Relaxed point defects in Ca2Nb2O7 (Fd-3m)

Each is one defect in a periodic cell, named by the atoms that it adds and removes. Nearby atoms may have rearranged, and its site needn't be the most stable one. Unless it was free, the lattice is the bulk crystal's, which may come from another functional.

One O vacancy (Ca16Nb16O55, charge +2), relaxed in r2SCAN:
87
Lattice="0 10.4344 0 -10.4344 0 0 0 0 10.4344" pbc="T T T"
Nb -5.237 0.02 0.012
Nb -2.59 2.595 0.025
Nb -10.424 5.21 0.019
Nb -7.816 7.834 0.004
O -1.313 3.92 0.77
O -6.514 9.123 0.771
O -6.119 1.304 1.303
O -1.723 1.303 1.306
O -3.916 3.29 1.304
O -9.134 4.315 1.305
O -7.145 6.519 1.307
O -3.913 6.522 1.303
O -0.678 6.523 1.305
O -9.126 8.712 1.301
O -3.914 9.758 1.302
O -6.518 3.918 1.827
O -1.312 9.122 1.831
Nb -2.595 0 2.608
Nb -5.243 2.601 2.603
Nb -7.842 5.192 2.601
Ca -2.636 5.25 2.616
Ca -5.189 7.792 2.62
Nb -10.411 7.863 2.595
Ca -0.144 2.751 2.749
Ca -7.679 10.292 2.748
O -3.917 1.303 3.277
O -9.134 6.519 3.279
O -1.315 0.777 3.92
O -6.517 1.837 3.919
O -8.597 3.918 3.922
O -4.527 3.901 3.901
O -6.535 5.906 3.901
O -1.291 7.13 3.898
O -9.659 9.124 3.921
O -3.307 9.137 3.902
O -1.355 3.962 3.96
O -6.474 9.079 3.962
O -9.131 1.305 4.321
O -3.913 6.521 4.477
Nb -10.428 0.022 5.203
Nb -7.838 2.595 5.208
Ca -2.642 2.622 5.246
Nb -5.221 5.22 5.218
Ca -0.009 5.242 5.247
Nb -2.59 7.815 5.213
Ca -5.191 10.423 5.249
Ca -7.817 7.798 5.251
O -6.533 3.899 5.914
O -1.292 9.143 5.909
O -7.145 1.299 6.52
O -3.912 1.302 6.518
O -0.673 1.305 6.524
O -9.131 3.287 6.522
O -3.913 4.47 6.519
O -9.132 6.52 6.52
O -5.963 6.523 6.52
O -1.869 6.519 6.523
O -3.909 8.567 6.518
O -9.13 9.757 6.519
O -1.296 3.902 7.129
O -6.536 9.141 7.133
Ca -5.188 2.615 7.795
Ca -7.815 5.246 7.795
Nb -2.621 5.211 7.838
Nb -5.213 7.842 7.816
Ca -0.011 7.79 7.798
Ca -2.636 10.426 7.793
Nb -7.848 0.012 7.853
Nb -10.431 2.614 7.857
O -3.913 6.524 8.569
O -9.134 1.301 8.721
O -6.516 0.777 9.12
O -1.311 1.839 9.125
O -9.654 3.92 9.125
O -3.308 3.899 9.143
O -6.47 3.962 9.078
O -1.291 5.904 9.139
O -6.528 7.123 9.139
O -8.595 9.12 9.125
O -4.528 9.143 9.142
O -1.354 9.079 9.078
O -3.914 1.305 9.751
O -9.128 6.52 9.753
Ca -7.683 2.756 10.292
Ca -0.142 10.29 10.286
Ca -5.186 5.245 10.422
Ca -2.644 7.801 10.424

One O vacancy (Ca16Nb16O55), relaxed in r2SCAN:
87
Lattice="0 10.4344 0 -10.4344 0 0 0 0 10.4344" pbc="T T T"
Ca -5.194 5.26 0.011
Nb -2.572 2.626 0.061
Nb -10.288 5.284 0.133
Nb -7.949 7.757 0.122
O -6.543 9.111 0.749
O -1.283 3.948 0.752
O -6.143 1.303 1.301
O -1.7 1.317 1.317
O -3.917 3.355 1.313
O -9.127 4.111 1.305
O -6.923 6.525 1.305
O -3.916 6.535 1.302
O -0.913 6.539 1.279
O -9.132 8.895 1.303
O -3.911 9.722 1.306
O -6.546 3.941 1.87
O -1.274 9.124 1.863
Nb -7.962 5.291 2.468
Nb -10.304 7.725 2.468
Nb -5.28 2.588 2.561
Ca -2.642 5.255 2.594
Ca -5.192 7.791 2.613
Nb -2.568 10.389 2.612
Ca -0.161 2.694 2.776
Ca -7.673 10.343 2.764
O -3.918 1.307 3.213
O -9.119 6.536 3.521
O -1.33 0.782 3.946
O -6.511 1.85 3.934
O -8.581 3.945 3.896
O -4.511 3.873 3.921
O -6.554 5.896 3.877
O -1.27 7.146 3.869
O -9.687 9.118 3.879
O -3.317 9.152 3.923
O -1.348 3.973 3.951
O -6.482 9.087 3.959
O -9.133 1.312 4.304
O -3.91 6.519 4.444
Nb -5.244 5.204 5.146
Nb -7.865 2.643 5.186
Ca -7.824 7.783 5.246
Nb -2.568 7.777 5.196
Nb -10.406 10.396 5.168
Ca -2.665 2.669 5.251
Ca 0 5.252 5.252
Ca -5.181 10.394 5.269
O -6.521 3.889 5.929
O -1.306 9.152 5.915
O -7.219 1.306 6.519
O -3.909 1.309 6.524
O -0.596 1.292 6.536
O -9.136 3.342 6.526
O -3.916 4.536 6.525
O -9.128 6.52 6.522
O -5.988 6.518 6.514
O -1.836 6.515 6.519
O -3.908 8.513 6.516
O -9.124 9.707 6.518
O -1.321 3.881 7.114
O -6.509 9.166 7.129
Ca -5.157 2.668 7.795
Ca -7.832 5.238 7.791
Ca -10.426 7.78 7.804
Nb -5.277 7.782 7.824
Ca -2.633 10.381 7.76
Nb -0.009 2.63 7.864
Nb -2.587 5.236 7.89
Nb -7.856 10.433 7.868
O -3.908 6.534 8.594
O -9.134 1.302 8.744
O -6.502 0.778 9.112
O -1.328 1.847 9.125
O -3.314 3.89 9.134
O -6.477 3.966 9.093
O -1.34 9.083 9.086
O -4.5 9.157 9.114
O -9.683 3.93 9.156
O -1.259 5.89 9.154
O -6.547 7.148 9.164
O -8.567 9.106 9.152
O -9.12 6.517 9.529
O -3.92 1.318 9.836
Ca -7.671 2.691 10.268
Ca -0.16 10.347 10.285
Ca -2.644 7.799 10.429
Nb -5.236 10.381 10.42

One O vacancy (Ca16Nb16O55, charge +1, atomic moments summing to 0.9 μB), loosely relaxed in r2SCAN:
87
Lattice="0 10.4344 0 -10.4344 0 0 0 0 10.4344" pbc="T T T"
Ca -5.181 5.227 0.009
Nb -7.763 7.842 0.028
Nb -5.23 0.085 0.051
Nb -2.529 2.549 0.068
O -1.307 3.932 0.765
O -6.484 9.112 0.798
O -6.34 1.331 1.269
O -1.67 1.296 1.323
O -3.914 3.3 1.27
O -9.143 4.301 1.284
O -7.142 6.521 1.317
O -3.913 6.532 1.305
O -0.674 6.523 1.314
O -9.11 8.718 1.316
O -3.905 9.79 1.326
O -6.494 3.961 1.83
O -1.287 9.121 1.837
Nb -5.242 2.53 2.516
Nb -7.883 5.135 2.556
Ca -2.642 5.244 2.61
Ca -5.207 7.784 2.623
Nb -10.386 7.866 2.605
Nb -2.598 10.381 2.661
Ca -0.14 2.738 2.76
Ca -7.707 10.292 2.755
O -3.919 1.276 3.275
O -9.132 6.504 3.279
O -1.306 0.797 3.941
O -6.496 1.816 3.924
O -8.589 3.901 3.914
O -4.523 3.889 3.888
O -6.558 5.94 3.903
O -1.283 7.134 3.904
O -9.643 9.108 3.949
O -3.305 9.12 3.923
O -1.348 3.973 3.96
O -6.466 9.087 3.962
O -9.127 1.291 4.313
O -3.905 6.509 4.468
Nb -5.281 5.186 5.136
Nb -0.021 0.008 5.229
Nb -7.818 2.537 5.187
Ca -2.677 2.645 5.218
Ca -10.424 5.239 5.248
Nb -2.586 7.738 5.244
Ca -5.178 10.426 5.236
Ca -7.81 7.811 5.253
O -6.544 3.896 5.914
O -1.291 9.129 5.911
O -7.138 1.29 6.517
O -3.905 1.304 6.512
O -0.664 1.299 6.545
O -9.128 3.273 6.502
O -3.919 4.461 6.507
O -9.117 6.522 6.526
O -5.907 6.513 6.528
O -1.851 6.503 6.534
O -3.892 8.575 6.523
O -9.125 9.768 6.535
O -1.3 3.917 7.12
O -6.555 9.135 7.116
Ca -2.636 0.002 7.803
Ca -5.189 2.593 7.809
Nb -0.008 2.675 7.83
Nb -2.728 5.181 7.848
Ca -7.765 5.266 7.786
Ca -0.003 7.784 7.807
Nb -5.236 7.898 7.801
Nb -7.878 0.043 7.899
O -3.908 6.537 8.582
O -9.131 1.326 8.74
O -6.486 0.785 9.076
O -1.295 1.845 9.122
O -9.644 3.946 9.109
O -3.29 3.891 9.15
O -6.457 3.964 9.077
O -1.297 5.923 9.121
O -6.528 7.116 9.136
O -8.585 9.132 9.148
O -1.348 9.082 9.079
O -4.53 9.145 9.16
O -3.903 1.334 9.733
O -9.123 6.543 9.767
Ca -7.731 2.773 10.272
Ca -0.131 10.279 10.306
Nb -0.029 5.266 10.404
Ca -2.69 7.824 10.394
